Relaxed point defects in Y2Si2O7 (P21/m)

Each is one defect in a periodic cell, named by the atoms that it adds and removes. Nearby atoms may have rearranged, and its site needn't be the most stable one. Unless it was free, the lattice is the bulk crystal's, which may come from another functional.

One interstitial S atom (O42SSi12Y12, charge -2), loosely relaxed in r2SCAN:
67
Lattice="5.0385 -8.0742 -0.0023 7.4035 0 -6.9528 7.712 0 6.9459" pbc="T T T"
Si 10.724 -6.031 -6.028
Y 12.96 -7.947 -5.256
O 6.974 -1.991 -4.882
O 11.684 -6.045 -4.686
O 9.819 -0.465 -4.218
O 9.681 -3.165 -4.135
Si 5.599 -1.99 -4.061
Si 10.623 -1.852 -4.035
O 12.555 -7.661 -3.049
S 12.286 -4.155 -2.872
O 7.695 -4.697 -2.825
Si 11.93 -6.207 -2.61
O 5.876 -2.016 -2.411
O 10.909 -1.754 -2.38
O 10.356 -6.195 -2.194
O 15.526 -6.021 -2.227
Y 9.602 -3.95 -1.868
Y 4.471 -3.97 -1.847
Y 4.419 -0.106 -1.817
Y 14.389 -8.01 -1.728
Y 14.596 -3.981 -1.66
O 8.37 -2.015 -1.358
O 3.3 -2.048 -1.339
O 12.895 -6.167 -1.201
O 13.395 -1.899 -1.245
Si 6.806 -2.012 -1.023
Si 11.807 -1.841 -0.959
O 6.215 -3.353 -0.361
O 1.18 -0.664 -0.311
O 6.23 -0.687 -0.307
O 11.243 -0.51 -0.259
O 16.302 -3.339 -0.218
O 11.184 -3.157 -0.241
O 18.965 -7.354 0.142
O 3.85 -4.701 0.146
O 8.96 -4.72 0.13
O 8.927 -7.396 0.18
O 14.011 -4.628 0.314
O 13.967 -7.533 0.396
Si 13.237 -6.067 0.514
Si 8.348 -6.04 0.826
O 6.777 -6.019 1.135
O 11.769 -6.013 1.219
O 16.871 -6.004 1.296
Y 5.597 -4.109 1.582
Y 10.67 -7.981 1.689
Y 10.637 -4.059 1.681
Y 15.641 -7.919 1.763
Y 15.635 -4.12 1.791
O 4.579 -1.915 2.039
O 9.705 -1.994 2.175
O 9.22 -6.022 2.259
O 14.273 -6.023 2.284
O 7.489 -3.436 2.7
O 12.469 -3.366 2.77
O 7.407 -0.706 2.819
O 12.438 -0.646 2.785
Si 8.286 -2.059 2.929
Si 9.504 -6.027 3.9
Si 14.511 -6.039 3.901
O 10.39 -7.365 4.031
O 10.33 -4.647 4.045
O 15.308 -7.439 4.13
O 8.532 -2.088 4.591
O 13.121 -6.014 4.733
Y 7.172 -0.04 5.139
Si 9.456 -2.026 5.996

One interstitial S atom (O42SSi12Y12), loosely relaxed in r2SCAN:
67
Lattice="5.0385 -8.0742 -0.0023 7.4035 0 -6.9528 7.712 0 6.9459" pbc="T T T"
Si 10.692 -6.059 -6.028
Y 12.998 -8.028 -5.195
O 7.02 -2.026 -4.776
O 11.607 -6.057 -4.621
O 9.848 -3.407 -4.132
O 9.833 -0.664 -4.14
Si 5.598 -2.031 -4.016
Si 10.682 -2.03 -3.989
Si 11.879 -6.092 -2.973
O 12.731 -7.459 -2.853
O 7.682 -4.69 -2.855
O 7.666 -7.423 -2.836
O 12.701 -4.716 -2.808
O 5.851 -2.035 -2.358
O 10.914 -2.021 -2.331
O 10.469 -6.112 -2.193
O 15.5 -6.048 -2.221
Y 4.442 -3.989 -1.781
Y 9.579 -4.04 -1.802
Y 4.441 -0.088 -1.771
Y 9.574 -0.032 -1.796
Y 14.548 -3.987 -1.723
O 13.435 -2.02 -1.357
O 3.301 -2.036 -1.313
O 8.313 -2.042 -1.327
Si 11.885 -2.026 -0.955
Si 6.731 -2.037 -0.94
O 6.176 -3.378 -0.252
O 11.379 -3.411 -0.299
O 6.194 -0.686 -0.262
O 11.389 -0.644 -0.287
O 16.316 -3.375 -0.212
O 1.179 -0.689 -0.212
O 13.99 -7.223 0.089
O 8.931 -4.909 0.081
O 18.994 -7.396 0.242
O 3.867 -4.73 0.226
O 8.873 -7.536 0.266
O 13.934 -4.603 0.303
S 8.987 -2.03 0.764
Si 8.314 -6.155 0.878
Si 13.368 -5.987 0.896
O 6.759 -6.085 1.273
O 11.803 -6.064 1.256
O 16.839 -6.055 1.282
Y 10.649 -8.028 1.745
Y 15.69 -7.976 1.678
Y 10.644 -4.145 1.669
Y 5.609 -4.132 1.754
Y 15.686 -4.095 1.765
O 4.688 -2.039 2.184
O 9.238 -6.063 2.281
O 14.268 -6.084 2.31
O 9.798 -2.027 2.51
O 12.472 -3.403 2.785
O 12.474 -0.656 2.786
O 7.418 -3.429 2.91
O 7.425 -0.629 2.91
Si 8.213 -2.031 3.033
Si 9.495 -6.053 3.935
Si 14.535 -6.056 3.962
O 10.325 -7.428 4.098
O 10.34 -4.689 4.074
O 8.496 -2.034 4.681
O 13.137 -6.044 4.762
Y 7.148 -0.053 5.211
Si 9.46 -2.03 6.043

One interstitial S atom (O42SSi12Y12, charge +2), loosely relaxed in r2SCAN:
67
Lattice="5.0385 -8.0742 -0.0023 7.4035 0 -6.9528 7.712 0 6.9459" pbc="T T T"
Si 10.697 -6.075 -6.042
Y 12.776 -7.916 -4.813
O 7.097 -2.036 -4.821
O 11.467 -5.986 -4.535
O 4.906 -0.658 -4.166
O 9.844 -3.343 -4.111
Si 5.701 -2.075 -4.01
Si 10.624 -1.949 -3.865
O 9.709 -0.601 -3.872
O 7.801 -7.404 -2.887
Si 11.754 -5.915 -2.879
O 7.642 -4.651 -2.775
O 12.589 -4.548 -2.79
O 12.594 -7.291 -2.657
O 5.996 -2.015 -2.369
O 15.483 -6.032 -2.166
O 10.906 -2.025 -2.241
O 10.363 -5.978 -2.077
Y 4.611 -0.075 -1.947
Y 4.633 -4.091 -1.811
Y 14.479 -3.994 -1.768
Y 9.455 -3.893 -1.692
O 3.445 -2.147 -1.63
Y 9.521 -0.032 -1.63
O 13.412 -2.014 -1.252
O 8.339 -1.954 -1.142
Si 6.758 -1.988 -0.878
Si 11.848 -2.018 -0.865
O 1.491 -0.695 -0.754
O 16.37 -3.341 -0.299
O 11.266 -3.352 -0.18
O 6.155 -3.324 -0.208
O 6.067 -0.66 -0.233
O 11.298 -0.652 -0.203
O 8.483 -7.366 0.209
O 3.866 -4.756 0.184
O 13.975 -4.722 0.229
O 13.911 -7.41 0.321
O 19.113 -7.416 0.308
O 8.865 -4.731 0.278
S 2.401 -0.515 0.572
Si 13.383 -6.029 0.963
Si 8.135 -5.881 1.084
O 16.834 -6.091 1.203
O 11.815 -6.029 1.331
O 6.601 -5.955 1.472
Y 15.759 -4.11 1.712
Y 10.758 -7.975 1.816
Y 15.684 -8.016 1.756
Y 10.681 -4.089 1.775
Y 5.403 -3.977 1.784
O 9.688 -2.031 2.11
O 9.189 -6.138 2.332
O 14.321 -6.018 2.342
O 4.604 -1.848 2.26
O 7.376 -3.409 2.644
O 12.564 -3.431 2.803
Si 8.256 -2.078 2.837
O 7.465 -0.661 2.833
Si 14.604 -6.068 3.978
Si 9.481 -6.042 4
O 10.355 -7.396 4.146
O 10.347 -4.681 4.102
O 8.509 -2.218 4.479
O 13.209 -6.172 4.784
Y 7.078 -0.081 5.187
Si 9.617 -2.278 5.666

One interstitial S atom (O42SSi12Y12, charge +4), loosely relaxed in r2SCAN:
67
Lattice="5.0385 -8.0742 -0.0023 7.4035 0 -6.9528 7.712 0 6.9459" pbc="T T T"
Si 10.673 -6.1 -6.02
Y 7.933 -0.013 -5.222
O 7.116 -2.038 -4.655
O 11.528 -6.137 -4.566
O 9.961 -3.39 -4.203
O 9.897 -0.574 -4.224
Si 10.711 -1.945 -4.042
O 4.843 -0.679 -4.044
Si 5.694 -2.036 -3.916
Si 11.848 -6.191 -2.916
O 12.712 -7.539 -2.796
O 7.743 -4.778 -2.755
O 12.67 -4.768 -2.807
O 10.963 -1.989 -2.394
O 15.503 -5.961 -2.215
O 5.854 -2.149 -2.23
O 10.449 -6.121 -2.12
Y 9.682 -4.014 -2.004
Y 14.692 -8.059 -1.794
Y 4.41 -4.045 -1.768
Y 4.337 -0.097 -1.734
Y 14.458 -4.055 -1.52
O 8.43 -1.97 -1.469
O 3.284 -2.097 -1.257
O 13.383 -2.076 -1.285
Si 6.91 -1.72 -1.092
Si 11.814 -2.038 -0.946
O 11.147 -3.379 -0.298
O 1.113 -0.752 -0.298
O 6.23 -0.544 -0.294
O 16.253 -3.432 -0.176
O 11.269 -0.7 -0.25
O 6.66 -3.126 0.064
O 14 -7.412 0.218
O 18.954 -7.432 0.241
O 8.851 -7.253 0.214
O 3.937 -4.756 0.284
O 8.62 -4.541 0.315
O 13.847 -4.711 0.385
S 8.062 -3.149 0.739
Si 13.394 -6.143 0.986
Si 8.18 -6.115 1.068
O 16.826 -6.038 1.265
O 11.828 -6.136 1.36
O 6.645 -5.97 1.397
Y 15.788 -7.996 1.732
Y 10.655 -7.991 1.761
Y 10.969 -4.128 1.778
Y 15.665 -4.132 1.81
Y 5.259 -4.157 1.95
O 4.737 -1.995 2.147
O 9.231 -5.919 2.302
O 7.64 -3.315 2.264
O 9.908 -2.029 2.299
O 14.313 -6.109 2.372
O 12.644 -3.452 2.876
O 7.527 -0.668 2.853
Si 8.506 -1.905 3.037
Si 14.536 -6.115 4.025
Si 9.506 -6.002 3.962
O 15.304 -7.534 4.138
O 10.295 -7.408 4.074
O 10.406 -4.67 4.074
O 8.501 -2.298 4.6
O 13.134 -6.06 4.821
Y 7.095 -0.073 5.227
Si 9.429 -2.122 6.049

One interstitial S atom (O42SSi12Y12, charge -1, atomic moments summing to 0.8 μB), loosely relaxed in r2SCAN:
67
Lattice="5.0385 -8.0742 -0.0023 7.4035 0 -6.9528 7.712 0 6.9459" pbc="T T T"
Si 10.69 -6.05 -6.028
Y 12.982 -8.031 -5.176
O 7.018 -2.031 -4.768
O 11.619 -6.03 -4.63
O 9.865 -3.407 -4.146
O 9.84 -0.666 -4.15
Si 5.587 -2.033 -4.02
Si 10.696 -2.028 -3.998
Si 11.869 -6.055 -2.979
O 12.726 -7.418 -2.86
O 7.676 -4.702 -2.865
O 7.662 -7.422 -2.812
O 12.702 -4.685 -2.809
O 5.761 -2.033 -2.356
O 10.941 -2.022 -2.341
O 10.459 -6.086 -2.204
O 15.493 -6.077 -2.218
Y 4.438 -3.97 -1.786
Y 9.531 -3.991 -1.792
Y 4.452 -0.099 -1.782
Y 9.522 -0.078 -1.781
Y 14.571 -3.973 -1.736
O 8.245 -2.043 -1.732
O 3.293 -2.03 -1.272
O 13.418 -2.023 -1.298
Si 6.794 -2.036 -0.999
Si 11.861 -2.026 -0.937
O 6.211 -3.379 -0.298
O 11.319 -3.392 -0.273
O 6.234 -0.68 -0.31
O 11.329 -0.66 -0.265
O 16.314 -3.377 -0.197
O 1.171 -0.69 -0.19
O 13.969 -7.208 0.091
O 8.933 -4.931 0.081
O 18.993 -7.386 0.24
O 3.877 -4.722 0.223
O 8.909 -7.555 0.274
O 13.939 -4.594 0.307
S 8.789 -2.031 0.772
Si 8.337 -6.18 0.886
Si 13.358 -5.97 0.902
O 6.777 -6.102 1.273
O 16.838 -6.063 1.29
O 11.794 -6.036 1.265
Y 10.719 -8.034 1.732
Y 15.641 -8.046 1.714
Y 5.663 -4.118 1.736
Y 10.586 -4.075 1.712
Y 15.689 -4.101 1.778
O 4.706 -2.036 2.173
O 9.248 -6.072 2.29
O 14.258 -6.098 2.314
O 12.487 -3.42 2.762
O 9.984 -2.026 2.752
O 12.5 -0.637 2.757
O 7.457 -3.436 2.945
O 7.468 -0.622 2.948
Si 8.318 -2.031 2.979
Si 9.493 -6.086 3.945
Si 14.526 -6.063 3.965
O 10.332 -7.457 4.095
O 10.337 -4.724 4.106
O 8.467 -2.035 4.705
O 13.131 -6.045 4.769
Y 7.158 -0.081 5.207
Si 9.445 -2.029 6.051

One interstitial S atom (O42SSi12Y12, charge +1, atomic moments summing to 0.7 μB), loosely relaxed in r2SCAN:
67
Lattice="5.0385 -8.0742 -0.0023 7.4035 0 -6.9528 7.712 0 6.9459" pbc="T T T"
Si 10.704 -6.064 -6.019
Y 13.025 -8.019 -5.202
O 7.045 -2.018 -4.752
O 11.617 -6.085 -4.61
O 9.836 -3.402 -4.12
O 9.858 -0.646 -4.125
Si 5.621 -2.032 -4.002
Si 10.676 -2.031 -3.969
Si 11.895 -6.098 -2.963
O 12.781 -7.436 -2.825
O 7.718 -4.723 -2.822
O 12.669 -4.69 -2.803
O 5.811 -2.04 -2.343
O 10.899 -2.029 -2.3
O 10.483 -6.132 -2.181
O 15.51 -6.016 -2.202
Y 14.682 -8.056 -1.825
Y 9.633 -4.091 -1.833
Y 4.444 -3.999 -1.755
Y 4.416 -0.091 -1.757
Y 14.536 -3.972 -1.734
O 8.241 -2.03 -1.413
O 3.314 -2.043 -1.265
O 13.431 -2.011 -1.349
Si 6.657 -2.031 -0.919
Si 11.885 -2.027 -0.926
O 6.142 -0.673 -0.253
O 6.151 -3.389 -0.246
O 11.376 -3.401 -0.248
O 16.278 -3.367 -0.222
O 1.178 -0.685 -0.222
O 11.361 -0.666 -0.233
O 8.873 -7.41 0.228
O 14.002 -7.392 0.189
O 18.993 -7.4 0.241
O 8.945 -4.757 0.175
O 3.863 -4.726 0.245
O 13.95 -4.737 0.235
S 8.826 -2.043 0.378
Si 8.315 -6.063 0.904
Si 13.385 -6.081 0.911
O 11.82 -6.118 1.269
O 6.761 -6.039 1.29
O 16.853 -6.046 1.303
Y 15.764 -7.944 1.741
Y 10.742 -4.196 1.718
Y 10.599 -8.031 1.762
Y 5.577 -4.121 1.773
Y 15.672 -4.099 1.757
O 4.68 -2.037 2.204
O 9.67 -2.038 2.225
O 9.247 -6.053 2.302
O 14.284 -6.067 2.321
O 12.514 -3.414 2.783
O 12.49 -0.661 2.807
O 7.423 -3.412 2.867
O 7.42 -0.649 2.856
Si 8.225 -2.029 3.031
Si 14.541 -6.067 3.975
Si 9.506 -6.034 3.952
O 15.36 -7.456 4.096
O 10.314 -7.42 4.13
O 10.354 -4.671 4.072
O 8.566 -2.024 4.641
O 13.14 -6.049 4.765
Y 7.155 -0.045 5.21
Si 9.466 -2.031 6.052

One interstitial S atom (O42SSi12Y12, charge +3, atomic moments summing to 0.8 μB), loosely relaxed in r2SCAN:
67
Lattice="5.0385 -8.0742 -0.0023 7.4035 0 -6.9528 7.712 0 6.9459" pbc="T T T"
Si 10.682 -6.057 -6.048
Y 12.761 -7.99 -4.945
O 7.087 -2.083 -4.819
O 11.499 -6.007 -4.574
O 9.857 -3.405 -4.104
O 9.674 -0.681 -4.095
Si 5.684 -2.113 -4.027
Si 10.626 -2.004 -3.904
O 7.767 -7.46 -2.865
Si 11.772 -5.932 -2.925
O 7.635 -4.697 -2.784
O 12.633 -4.589 -2.819
O 12.542 -7.363 -2.748
O 5.939 -2.03 -2.377
O 10.844 -1.958 -2.278
O 15.436 -6.052 -2.239
O 10.38 -5.953 -2.12
Y 4.678 -0.02 -2.062
Y 4.588 -4.095 -1.796
Y 14.468 -3.988 -1.738
Y 9.429 -3.887 -1.7
Y 9.468 -0.014 -1.676
O 3.394 -2.106 -1.486
O 13.37 -2.002 -1.29
O 8.301 -1.933 -1.197
Si 6.727 -1.981 -0.895
Si 11.808 -1.991 -0.9
O 16.321 -3.447 -0.293
O 6.022 -0.645 -0.263
O 6.15 -3.315 -0.204
O 11.227 -3.328 -0.223
O 11.258 -0.628 -0.24
O 8.492 -7.142 -0.062
O 1.619 -0.815 -0.063
O 3.857 -4.731 0.201
O 13.876 -7.414 0.286
O 19.081 -7.405 0.281
O 13.954 -4.722 0.256
O 8.818 -4.58 0.325
S 3.054 -0.476 0.489
Si 13.363 -6.039 0.959
Si 8.14 -5.802 1.047
O 16.827 -6.103 1.23
O 11.797 -6.03 1.331
O 6.618 -6.015 1.414
Y 15.663 -8.031 1.727
Y 10.849 -7.989 1.826
Y 15.727 -4.164 1.754
Y 10.679 -4.067 1.756
Y 5.47 -4 1.789
O 9.734 -2.028 2.246
O 9.18 -6.192 2.26
O 14.297 -6.073 2.349
O 4.629 -1.906 2.261
O 12.626 -0.686 2.719
O 12.547 -3.467 2.815
O 7.426 -3.369 2.855
O 7.516 -0.626 2.861
Si 8.314 -2.031 2.987
Si 9.441 -6.05 3.944
Si 14.583 -6.112 3.991
O 10.324 -7.405 4.099
O 10.31 -4.693 4.062
O 8.52 -1.929 4.673
O 13.192 -6.181 4.81
Y 7.009 -0.047 5.183
Si 9.579 -2.274 5.85

One interstitial Cu atom (CuO42Si12Y12, charge +3), loosely relaxed in r2SCAN:
67
Lattice="5.0385 -8.0742 -0.0023 7.4035 0 -6.9528 7.712 0 6.9459" pbc="T T T"
Si 10.71 -6.082 -6.01
Y 13.061 -8.031 -5.238
O 7.062 -2.009 -4.744
O 11.596 -6.128 -4.583
O 9.88 -3.421 -4.136
O 9.871 -0.64 -4.149
Si 5.658 -2.033 -3.968
Si 10.68 -2.02 -3.979
Si 11.913 -6.165 -2.94
O 12.779 -7.517 -2.804
O 7.732 -4.758 -2.771
O 12.729 -4.754 -2.812
O 5.952 -2.115 -2.3
O 10.889 -2.03 -2.317
O 15.505 -5.983 -2.18
O 10.512 -6.142 -2.142
Y 9.667 -4.107 -1.857
Y 14.71 -8.054 -1.78
Y 4.44 -4.039 -1.784
Y 4.366 -0.066 -1.735
Y 14.5 -4.027 -1.588
O 13.408 -2.045 -1.352
O 3.34 -2.079 -1.263
O 8.407 -2.053 -0.956
Si 11.853 -2.037 -0.936
Si 6.766 -1.851 -0.935
O 11.278 -3.384 -0.253
O 1.16 -0.719 -0.307
O 6.167 -0.547 -0.276
O 16.276 -3.389 -0.204
O 11.304 -0.698 -0.233
O 6.447 -3.179 0.008
O 14.011 -7.409 0.219
O 8.933 -4.71 0.216
O 8.844 -7.383 0.256
O 18.978 -7.423 0.254
O 3.93 -4.744 0.26
O 13.891 -4.723 0.32
Cu 8.151 -2.861 0.766
Si 8.296 -6.038 0.936
Si 13.39 -6.122 0.956
O 11.825 -6.152 1.317
O 6.739 -5.977 1.304
O 16.855 -6.037 1.28
Y 15.779 -7.948 1.716
Y 10.843 -4.227 1.73
Y 10.56 -8.004 1.791
Y 15.682 -4.109 1.804
Y 5.415 -4.163 1.871
O 9.533 -2.061 1.909
O 4.703 -2.031 2.216
O 14.306 -6.08 2.347
O 9.238 -6.011 2.321
O 7.502 -3.279 2.474
O 12.546 -3.418 2.849
O 12.467 -0.703 2.889
O 7.452 -0.586 2.912
Si 8.3 -1.924 3.012
Si 14.539 -6.096 4
Si 9.498 -6.021 3.971
O 15.321 -7.51 4.105
O 10.271 -7.427 4.142
O 10.386 -4.677 4.086
O 8.621 -2.203 4.562
O 13.137 -6.054 4.793
Y 7.107 -0.034 5.234
Si 9.48 -2.082 6.032

One interstitial Cu atom (CuO42Si12Y12, charge -1), loosely relaxed in r2SCAN:
67
Lattice="5.0385 -8.0742 -0.0023 7.4035 0 -6.9528 7.712 0 6.9459" pbc="T T T"
Si 10.669 -6.031 -6.016
Y 12.98 -8 -5.202
O 7.038 -2.01 -4.754
O 11.607 -5.999 -4.625
O 9.808 -3.387 -4.134
O 4.805 -0.641 -4.133
O 9.812 -0.645 -4.139
Si 10.652 -2.018 -3.989
Si 5.643 -2.018 -3.941
Si 11.84 -6.032 -2.971
O 12.716 -7.384 -2.854
O 7.641 -7.419 -2.822
O 7.657 -4.698 -2.845
O 12.624 -4.643 -2.761
O 5.861 -2.018 -2.302
O 10.926 -2.016 -2.34
O 10.421 -6.082 -2.209
O 15.458 -6.032 -2.187
Y 9.515 -4.006 -1.806
Y 4.444 -3.948 -1.77
Y 4.443 -0.102 -1.771
Y 9.517 -0.034 -1.807
Y 14.53 -3.932 -1.746
O 8.332 -2.018 -1.515
O 3.267 -2.022 -1.306
O 13.358 -2.007 -1.214
Si 11.79 -2.013 -0.903
Si 6.801 -2.02 -0.791
O 6.079 -3.425 -0.328
O 6.085 -0.612 -0.327
O 11.177 -3.336 -0.211
O 16.257 -3.342 -0.228
O 1.143 -0.68 -0.226
O 11.178 -0.688 -0.214
O 8.864 -7.418 0.228
O 13.933 -7.376 0.2
O 3.814 -4.705 0.223
O 8.905 -4.746 0.209
O 18.952 -7.383 0.264
O 13.919 -4.708 0.257
Cu 8.494 -2.024 0.65
Si 8.315 -6.077 0.913
Si 13.348 -6.057 0.919
O 11.784 -6.065 1.285
O 6.752 -6.05 1.291
O 16.82 -6.046 1.321
Y 10.677 -8.05 1.729
Y 5.65 -4.066 1.729
Y 15.691 -8.001 1.805
Y 10.649 -4.119 1.805
Y 15.651 -4.088 1.752
O 4.646 -2.022 2.164
O 9.231 -6.082 2.32
O 14.249 -6.076 2.329
O 9.848 -2.022 2.416
O 12.523 -3.399 2.809
Si 8.191 -2.018 2.842
O 7.407 -3.48 2.996
O 7.396 -0.562 2.998
Si 9.46 -6.07 3.979
Si 14.502 -6.057 3.982
O 10.33 -4.718 4.109
O 10.257 -7.457 4.168
O 8.479 -2.013 4.613
O 13.108 -6.046 4.782
Y 7.128 -0.075 5.208
Si 9.411 -2.013 5.986

One interstitial Cu atom (CuO42Si12Y12, charge -3), loosely relaxed in r2SCAN:
67
Lattice="5.0385 -8.0742 -0.0023 7.4035 0 -6.9528 7.712 0 6.9459" pbc="T T T"
Si 10.727 -5.962 -5.996
Y 12.962 -8.006 -5.13
O 6.907 -2.029 -4.877
O 11.618 -6.022 -4.599
O 9.832 -3.408 -4.127
O 9.82 -0.672 -4.136
Si 10.666 -2.038 -3.97
Si 11.88 -5.945 -2.966
O 7.704 -7.397 -2.811
O 12.744 -7.31 -2.819
O 7.676 -4.705 -2.833
O 12.746 -4.593 -2.828
O 5.695 -2.026 -2.379
O 8.121 -2.011 -2.289
O 10.931 -2.04 -2.303
O 10.481 -5.982 -2.167
O 15.535 -6.188 -2.115
Y 4.457 -3.935 -1.757
Y 4.528 -0.078 -1.778
Y 14.634 -4.036 -1.749
Y 9.408 -3.862 -1.689
Y 9.412 -0.202 -1.716
O 3.245 -2.002 -1.34
O 13.404 -2.058 -1.249
Si 6.996 -2.034 -1.051
Si 11.842 -2.057 -0.877
O 6.234 -3.415 -0.461
O 6.262 -0.643 -0.456
O 11.264 -3.393 -0.181
O 16.302 -3.359 -0.211
O 1.14 -0.696 -0.188
O 11.295 -0.7 -0.188
O 8.92 -4.9 0.229
O 8.951 -7.563 0.258
O 13.941 -7.341 0.252
O 19.004 -7.308 0.253
O 13.956 -4.692 0.267
O 3.91 -4.634 0.269
Cu 8.526 -2.034 0.579
Si 8.372 -6.24 0.951
Si 13.352 -6.012 0.95
O 6.797 -6.14 1.288
O 11.791 -6.069 1.298
O 16.86 -6.002 1.3
Y 5.972 -3.921 1.677
Y 5.931 -0.184 1.698
Y 15.646 -7.988 1.778
Y 10.511 -4.157 1.817
Y 15.68 -4.067 1.805
O 4.662 -2.054 2.183
O 9.729 -2.004 2.279
O 9.25 -6.179 2.356
O 14.266 -6.02 2.352
O 12.401 -3.405 2.757
O 12.46 -0.624 2.752
Si 8.106 -2.02 2.853
Si 13.248 -2.032 2.924
O 7.802 -3.732 3.015
O 7.738 -0.34 3.054
Si 9.506 -6.21 3.995
Si 14.528 -6.061 4.004
O 10.345 -7.581 4.13
O 10.385 -4.856 4.16
O 8.437 -2.037 4.639
O 13.155 -6.037 4.832
Y 7.155 -0.07 5.24
Si 9.404 -2.013 5.999

One interstitial Cu atom (CuO42Si12Y12, charge -2, atomic moments summing to 0.6 μB), loosely relaxed in r2SCAN:
67
Lattice="5.0385 -8.0742 -0.0023 7.4035 0 -6.9528 7.712 0 6.9459" pbc="T T T"
Si 10.723 -5.989 -6.001
Y 12.986 -8.014 -5.14
O 6.976 -2.027 -4.827
O 11.647 -5.973 -4.614
O 9.85 -3.402 -4.136
O 9.85 -0.667 -4.143
Si 5.589 -2.034 -4
Si 10.692 -2.036 -3.979
Si 11.871 -5.973 -2.96
O 7.669 -7.444 -2.824
O 12.737 -7.338 -2.844
O 7.684 -4.73 -2.84
O 12.707 -4.614 -2.774
O 5.73 -2.034 -2.36
O 10.957 -2.034 -2.32
O 15.499 -6.119 -2.161
O 10.454 -6.024 -2.196
O 8.16 -2.015 -2.117
Y 4.46 -3.937 -1.792
Y 9.458 -0.163 -1.756
Y 4.511 -0.097 -1.798
Y 14.599 -3.999 -1.731
Y 9.45 -3.893 -1.725
O 3.284 -2.014 -1.289
O 13.422 -2.042 -1.245
Si 6.953 -2.037 -0.957
Si 11.857 -2.047 -0.897
O 6.189 -3.433 -0.433
O 6.213 -0.63 -0.436
O 11.293 -3.39 -0.206
O 16.301 -3.358 -0.197
O 1.157 -0.692 -0.185
O 11.301 -0.696 -0.21
O 8.937 -7.526 0.247
O 13.966 -7.363 0.224
O 8.94 -4.863 0.216
O 3.891 -4.671 0.232
O 19.003 -7.345 0.279
O 13.965 -4.703 0.276
Cu 8.549 -2.041 0.632
Si 8.366 -6.192 0.93
Si 13.376 -6.042 0.932
O 6.796 -6.111 1.28
O 11.81 -6.085 1.28
O 16.865 -6.021 1.311
Y 5.799 -4.029 1.648
Y 5.789 -0.09 1.654
Y 15.71 -7.987 1.753
Y 10.611 -4.162 1.768
Y 15.683 -4.078 1.801
O 4.697 -2.052 2.181
O 9.26 -6.151 2.334
O 14.272 -6.075 2.341
O 9.786 -2.019 2.335
O 12.467 -3.413 2.751
O 12.502 -0.633 2.755
Si 8.2 -2.023 2.909
O 7.542 -3.549 3.01
O 7.514 -0.518 3.04
Si 9.493 -6.147 3.987
Si 14.529 -6.083 3.993
O 10.343 -4.771 4.113
O 10.328 -7.507 4.172
O 8.515 -2.035 4.646
O 13.139 -6.058 4.796
Y 7.147 -0.078 5.249
Si 9.437 -2.017 6.029

One interstitial Cu atom (CuO42Si12Y12, charge +2, atomic moments summing to 1 μB), loosely relaxed in r2SCAN:
67
Lattice="5.0385 -8.0742 -0.0023 7.4035 0 -6.9528 7.712 0 6.9459" pbc="T T T"
Si 10.697 -6.083 -6.013
Y 13.043 -8.025 -5.216
O 7.057 -2.013 -4.756
O 11.595 -6.106 -4.592
O 9.865 -3.409 -4.137
O 9.848 -0.642 -4.131
Si 5.653 -2.026 -3.975
Si 10.677 -2.014 -3.98
Si 11.895 -6.131 -2.947
O 12.753 -7.487 -2.81
O 7.717 -4.729 -2.791
O 12.717 -4.732 -2.814
O 5.922 -2.071 -2.315
O 10.913 -2.033 -2.323
O 10.493 -6.115 -2.152
O 15.513 -6.019 -2.172
Y 9.637 -4.062 -1.854
Y 4.48 -4.012 -1.751
Y 9.613 -0.027 -1.765
Y 14.534 -4.008 -1.664
Y 4.407 -0.071 -1.739
O 3.34 -2.062 -1.267
O 13.41 -2.043 -1.316
O 8.392 -2.047 -1.063
Si 11.851 -2.036 -0.925
Si 6.766 -1.91 -0.933
O 1.176 -0.708 -0.266
O 6.183 -0.588 -0.266
O 11.26 -3.376 -0.237
O 16.29 -3.383 -0.211
O 11.286 -0.698 -0.229
O 6.356 -3.248 -0.076
O 13.992 -7.415 0.23
O 18.982 -7.419 0.248
O 8.938 -4.747 0.207
O 8.87 -7.405 0.264
O 3.904 -4.745 0.255
O 13.923 -4.732 0.27
Cu 8.183 -2.938 0.758
Si 8.31 -6.067 0.946
Si 13.391 -6.103 0.939
O 11.826 -6.12 1.303
O 16.844 -6.054 1.287
O 6.752 -6.005 1.311
Y 15.741 -7.983 1.735
Y 10.608 -8.012 1.782
Y 10.815 -4.196 1.763
Y 5.456 -4.138 1.84
Y 15.683 -4.109 1.781
O 9.586 -2.063 2
O 4.685 -2.019 2.197
O 14.297 -6.066 2.341
O 9.25 -6.021 2.332
O 7.465 -3.308 2.598
O 12.549 -3.416 2.842
O 12.478 -0.686 2.86
O 7.47 -0.592 2.897
Si 8.296 -1.955 3.014
Si 14.544 -6.08 3.994
Si 9.512 -6.04 3.987
O 15.348 -7.478 4.113
O 10.31 -7.434 4.137
O 10.394 -4.691 4.115
O 8.597 -2.136 4.6
O 13.147 -6.052 4.796
Y 7.137 -0.052 5.226
Si 9.485 -2.062 6.042
